Relaxed structures: Fm-3m KCl(100) on P4/nmm AcOBr(001)

1 cell of KCl(100) on 1 of AcOBr(001), with [01-1] along [100]; the film is strained by −2.7% and −2.7% in the plane and +0.7% along its normal. The learned potential PET-MAD placed the film on the substrate, for up to three pairs of terminations. DFT then relaxed up to 6 Å on each side of the interface, with the rest of the substrate held and the rest of the film rigid, and the same atoms of each slab alone.

The interface (6 Ac, 6 Br, 6 Cl, 6 K and 6 O atoms), relaxed in r2SCAN+rVV10:
30
Lattice="4.2947 0 0 0 4.2947 0 0 0 53.76" pbc="T T F"
Br 2.14 0.006 7.367
Ac 0.003 2.153 8.923
O 0.008 0.003 10.151
O 2.153 2.152 10.15
Ac 2.152 0.003 11.394
Br 0 2.147 12.854
Br 2.147 0 14.875
Ac 0 2.147 16.366
O 0 0 17.613
O 2.147 2.147 17.613
Ac 2.147 0 18.861
Br 0 2.147 20.352
Br 2.147 0 22.372
Ac 0.002 2.148 23.855
O 0.003 0.001 25.091
O 2.15 2.149 25.091
Ac 2.151 0.001 26.34
Br 0.005 2.149 27.81
Cl 2.191 0.016 30.736
K 0.046 2.164 30.948
K 2.206 0.019 33.938
Cl 0.059 2.166 34.006
Cl 2.216 0.02 37.105
K 0.068 2.167 37.105
K 2.216 0.02 40.247
Cl 0.068 2.167 40.247
Cl 2.22 0.024 43.388
K 0.075 2.172 43.387
K 2.215 0.023 46.502
Cl 0.067 2.17 46.525

The strained slab of Fm-3m KCl(100) alone (6 Cl and 6 K atoms), relaxed in r2SCAN+rVV10:
12
Lattice="4.2947 0 0 0 4.2947 0 0 0 28.8" pbc="T T F"
Cl 2.22 0.016 6.553
K 0.074 2.163 6.577
K 2.219 0.01 9.685
Cl 0.069 2.157 9.688
Cl 2.221 0.006 12.827
K 0.074 2.153 12.827
K 2.221 0.006 15.969
Cl 0.074 2.153 15.969
Cl 2.226 0.01 19.11
K 0.08 2.158 19.109
K 2.221 0.008 22.224
Cl 0.073 2.156 22.247
